Relaxed surfaces of LiTaO2 (P63/mmc)

Miller indices refer to the conventional cell with roughly a = 2.9 Å, c = 10.5 Å. A slab's termination, or an adsorbate's site, needn't be the most stable one. Unless it was free, the lattice is the bulk crystal's, which may come from another functional.

A (10-10) slab (10 Li, 20 O and 10 Ta atoms), relaxed in r2SCAN:
40
Lattice="2.8905 0 0 0 10.4751 0 0 0 28.2504" pbc="T T F"
Ta 1.445 7.856 7.56
O 0 6.522 8.309
O 0 9.191 8.309
Li 1.445 0.063 9.22
Li 1.445 5.175 9.22
O 0 1.302 9.973
O 0 3.935 9.973
Ta 0 7.856 9.996
Ta 1.445 2.619 10.719
O 1.445 6.534 10.826
O 1.445 9.178 10.826
Li 0 0.038 11.595
Li 0 5.199 11.595
O 1.445 1.308 12.405
O 1.445 3.929 12.405
Ta 1.445 7.856 12.504
Ta 0 2.619 13.245
O 0 6.521 13.33
O 0 9.192 13.33
Li 1.445 0 14.125
Li 1.445 5.238 14.125
O 0 1.283 14.921
O 0 3.954 14.921
Ta 0 7.856 15.006
Ta 1.445 2.619 15.747
O 1.445 6.546 15.846
O 1.445 9.167 15.846
Li 0 5.276 16.656
Li 0 10.437 16.656
O 1.445 1.297 17.425
O 1.445 3.941 17.425
Ta 1.445 7.856 17.532
Ta 0 2.619 18.255
O 0 6.54 18.277
O 0 9.173 18.277
Li 1.445 5.3 19.03
Li 1.445 10.412 19.03
O 0 1.284 19.941
O 0 3.953 19.941
Ta 1.445 2.619 20.69

A (10-11) slab (20 Li, 40 O and 20 Ta atoms), relaxed in r2SCAN:
80
Lattice="5.7809 0 0 1.4452 10.77 0 0 0 27.0733" pbc="T T F"
Ta 2.91 7.954 7.71
Ta 5.76 7.955 7.71
Li 5.781 0.169 7.758
O 1.444 6.501 8.146
O 4.335 6.507 8.155
O 1.397 1.099 8.642
O 4.383 1.099 8.642
O 1.445 9.136 8.74
O 4.335 9.064 8.714
Li 2.88 4.973 8.771
Li 5.793 4.978 8.766
O 1.451 3.641 9.227
O 4.329 3.641 9.225
Ta 2.89 2.162 9.613
Ta 5.781 2.198 9.662
Li 2.937 10.275 9.805
Li 5.734 10.275 9.805
Ta 1.445 7.447 10.087
Ta 4.335 7.422 10.122
O 2.89 5.967 10.611
O 5.781 5.968 10.61
O 2.89 0.499 10.962
O 5.781 0.509 10.986
Li 1.455 4.473 11.084
Li 4.326 4.466 11.083
O 2.895 8.537 11.205
O 5.775 8.537 11.204
O 2.89 3.053 11.577
O 5.781 3.066 11.608
Ta 1.448 1.585 12.094
Ta 4.333 1.586 12.092
Li 1.447 9.624 12.298
Li 4.334 9.616 12.317
Ta 2.89 6.862 12.548
Ta 5.781 6.861 12.547
O 1.444 5.371 13.034
O 4.337 5.373 13.036
O 2.892 10.66 13.417
O 5.78 10.663 13.416
Li 2.89 3.931 13.542
Li 5.781 3.93 13.531
O 1.444 7.971 13.656
O 4.337 7.968 13.657
O 1.446 2.49 14.04
O 4.335 2.488 14.037
Ta 2.89 1 14.527
Ta 5.782 0.999 14.526
Li 2.889 9.007 14.775
Li 5.783 9.015 14.756
Ta 1.443 6.276 14.979
Ta 4.338 6.275 14.981
O 2.891 4.795 15.465
O 5.781 4.808 15.496
O 1.44 10.094 15.869
O 4.342 10.094 15.869
Li 1.436 3.388 15.99
Li 4.346 3.395 15.991
O 2.891 7.352 16.087
O 5.781 7.362 16.112
O 2.891 1.893 16.464
O 5.782 1.893 16.462
Ta 1.446 0.414 16.986
Ta 4.336 0.439 16.952
Li 1.399 8.356 17.268
Li 4.382 8.356 17.268
Ta 2.891 5.663 17.411
Ta 5.781 5.699 17.46
O 1.439 4.22 17.847
O 4.343 4.22 17.848
Li 2.878 2.883 18.308
Li 5.792 2.888 18.302
O 2.891 9.495 18.333
O 1.494 6.762 18.431
O 4.288 6.762 18.431
O 5.782 9.567 18.359
O 1.446 1.36 18.927
O 4.336 1.354 18.918
Li 2.891 7.692 19.316
Ta 4.357 10.676 19.363
Ta 7.207 10.677 19.363

A (10-11) slab (10 Li, 20 O and 10 Ta atoms), relaxed in r2SCAN with the first 13 atoms held:
40
Lattice="2.8905 0 0 1.4452 10.77 0 0 0 26.8704" pbc="T T F"
O 2.89 3.069 11.615
Ta 1.445 1.577 12.116
Li 1.445 9.606 12.319
Ta 2.89 6.865 12.522
O 1.445 5.374 13.024
O 2.89 10.662 13.429
Li 2.89 3.93 13.537
O 1.445 7.969 13.644
O 1.445 2.487 14.05
Ta 2.89 0.996 14.551
Li 2.89 9.025 14.754
Ta 1.445 6.284 14.957
O 2.89 4.792 15.458
Ta 2.89 7.982 7.689
Li 2.89 0.087 7.782
O 1.445 6.509 8.133
O 1.445 1.071 8.623
Li 2.89 5.032 8.752
O 1.445 9.152 8.76
O 1.445 3.631 9.236
Ta 2.89 2.192 9.67
Li 2.89 10.204 9.927
Ta 1.445 7.448 10.085
O 2.89 5.967 10.589
O 2.89 0.508 10.983
Li 1.445 4.509 11.094
O 2.89 8.561 11.203
O 1.445 10.109 15.877
Li 1.445 3.415 15.986
O 2.89 7.347 16.08
O 2.89 1.885 16.473
Ta 1.445 0.426 16.983
Ta 2.89 5.67 17.439
Li 1.445 8.313 17.427
O 1.445 4.198 17.823
Li 2.89 2.897 18.315
O 2.89 9.557 18.348
O 1.445 6.683 18.371
O 1.445 1.346 18.934
Ta 1.445 10.668 19.366

A (10-12) slab (10 Li, 20 O and 10 Ta atoms), relaxed in r2SCAN:
40
Lattice="2.8905 0 0 0 11.61 0 0 0 25.8378" pbc="T T F"
O 1.445 0.796 7.648
Ta 0 7.701 8.012
O 1.445 6.189 8.169
Li 0 4.565 8.447
Li 1.445 10.718 8.463
Ta 0 1.651 8.746
O 1.445 3.165 8.654
O 1.445 8.671 9.23
O 0 11.324 9.732
Ta 1.445 6.723 10.26
O 0 5.183 10.46
Li 1.445 3.596 10.622
Li 0 9.469 10.655
O 0 2.107 10.864
Ta 1.445 0.562 11.051
O 0 7.581 11.572
O 1.445 10.234 11.985
Ta 0 5.656 12.531
O 1.445 4.098 12.7
Li 0 2.567 12.919
Li 1.445 8.372 12.919
O 1.445 1.036 13.138
Ta 0 11.087 13.306
O 1.445 6.509 13.853
O 0 9.162 14.266
Ta 1.445 4.571 14.787
O 0 3.026 14.974
Li 1.445 1.537 15.215
Li 0 7.274 15.183
O 0 11.56 15.378
Ta 1.445 10.021 15.578
O 0 5.419 16.106
O 1.445 8.073 16.607
Ta 0 3.483 17.091
O 1.445 1.969 17.184
Li 0 0.569 17.391
Li 1.445 6.026 17.375
O 1.445 10.554 17.669
Ta 0 9.043 17.826
O 1.445 4.337 18.19

A (10-13) slab (24 Li, 48 O and 24 Ta atoms), relaxed in r2SCAN:
96
Lattice="5.7809 0 0 1.4452 12.8888 0 0 0 27.1065" pbc="T T F"
Li 5.781 4.523 7.495
O 1.405 5.813 7.467
O 4.376 5.813 7.467
Ta 2.89 7.268 7.626
Ta 5.781 7.343 7.624
O 1.445 12.004 8.042
O 4.336 12.004 8.043
Li 1.454 10.194 8.53
Li 4.327 10.194 8.53
O 1.456 7.989 9.014
O 4.325 7.989 9.014
Ta 2.89 12.635 9.286
Ta 5.782 12.634 9.285
O 2.891 1.253 9.476
O 5.781 1.261 9.463
O 5.781 4.317 9.509
Li 1.482 2.645 9.613
Li 4.299 2.645 9.613
O 2.89 4.327 9.592
Ta 1.454 5.879 9.634
Ta 4.327 5.879 9.634
O 2.89 10.55 9.894
O 5.781 10.548 9.893
Li 2.89 8.541 10.498
Li 5.781 8.536 10.504
O 2.891 6.492 11.084
O 5.781 6.488 11.074
Ta 1.445 11.138 11.35
Ta 4.336 11.138 11.35
O 2.89 12.693 11.446
O 5.781 12.693 11.446
Li 2.891 1.295 11.51
Li 5.781 1.305 11.497
O 1.445 2.881 11.604
O 4.336 2.881 11.604
Ta 2.89 4.443 11.695
Ta 5.781 4.437 11.681
O 1.445 9.063 11.921
O 4.336 9.063 11.921
Li 1.444 7.06 12.536
Li 4.337 7.059 12.531
O 1.44 5.046 13.138
O 4.34 5.047 13.137
Ta 2.89 9.667 13.377
Ta 5.781 9.668 13.377
O 1.445 11.235 13.487
O 4.336 11.234 13.486
O 2.891 1.417 13.62
O 5.781 1.416 13.619
Li 2.888 12.77 13.553
Li 5.784 12.77 13.553
Ta 1.445 2.984 13.729
Ta 4.336 2.984 13.73
O 2.886 7.604 13.97
O 5.786 7.605 13.969
Li 2.889 5.592 14.575
Li 5.782 5.591 14.57
O 2.89 3.588 15.186
O 5.781 3.588 15.185
Ta 1.445 8.214 15.425
Ta 4.336 8.209 15.411
O 2.89 9.77 15.503
O 5.781 9.77 15.503
Li 1.445 11.347 15.61
Li 4.335 11.356 15.596
O 2.89 12.847 15.66
O 5.781 12.847 15.66
Ta 2.89 1.514 15.757
Ta 5.781 1.513 15.757
O 1.445 6.164 16.033
O 4.336 6.159 16.022
Li 1.445 4.115 16.603
Li 4.336 4.11 16.608
O 1.445 2.104 17.214
O 4.336 2.102 17.213
Ta 2.899 6.772 17.472
Ta 5.772 6.772 17.472
O 4.336 8.324 17.515
Li 2.927 10.007 17.494
Li 5.744 10.006 17.494
O 1.445 8.334 17.597
O 1.445 11.391 17.643
O 4.335 11.399 17.63
Ta 1.445 0.018 17.821
Ta 4.336 0.016 17.821
O 2.901 4.663 18.093
O 5.77 4.663 18.093
Li 2.899 2.458 18.576
Li 5.772 2.457 18.577
O 2.89 0.647 19.063
O 5.781 0.647 19.065
Ta 1.445 5.308 19.482
Ta 4.336 5.383 19.48
O 2.85 6.838 19.639
O 5.821 6.838 19.639
Li 1.445 8.128 19.612

A (10-13) slab (12 Li, 24 O and 12 Ta atoms), relaxed in r2SCAN with the first 17 atoms held:
48
Lattice="2.8905 0 0 1.4452 12.8888 0 0 0 28.3225" pbc="T T F"
Li 2.89 8.513 12.127
O 2.89 6.497 12.735
Ta 1.445 11.128 12.974
Li 2.89 1.34 13.144
O 2.89 12.699 13.074
O 1.445 2.87 13.214
Ta 2.89 4.44 13.314
O 1.445 9.071 13.553
Li 1.445 7.055 14.161
O 1.445 5.039 14.769
Ta 2.89 9.669 15.009
O 1.445 11.24 15.108
O 2.89 1.411 15.249
Li 2.89 12.77 15.178
Ta 1.445 2.982 15.348
O 2.89 7.612 15.588
Li 2.89 5.596 16.196
O 1.445 0.547 7.616
Li 2.89 11.668 8.117
Ta 2.89 1.188 8.868
O 1.445 2.695 9.048
Li 2.89 4.132 9.097
O 1.445 5.802 9.11
Ta 2.89 7.327 9.257
O 1.445 11.957 9.474
Li 1.445 9.969 10.268
O 1.445 7.985 10.704
Ta 2.89 12.586 10.931
O 2.89 1.25 11.024
Li 1.445 2.77 11.057
O 2.89 4.352 11.185
Ta 1.445 5.906 11.274
O 2.89 10.504 11.51
O 2.89 3.576 16.827
Ta 1.445 8.217 17.046
O 2.89 9.764 17.125
Li 1.445 11.363 17.285
O 2.89 12.843 17.301
Ta 2.89 1.493 17.371
O 1.445 6.128 17.685
Li 1.445 3.922 18.203
O 1.445 2.046 18.757
Ta 2.89 6.838 19.072
O 1.445 8.348 19.201
Li 2.89 10.036 19.234
O 1.445 11.433 19.264
Ta 1.445 0.067 19.539
O 2.89 0.556 20.73
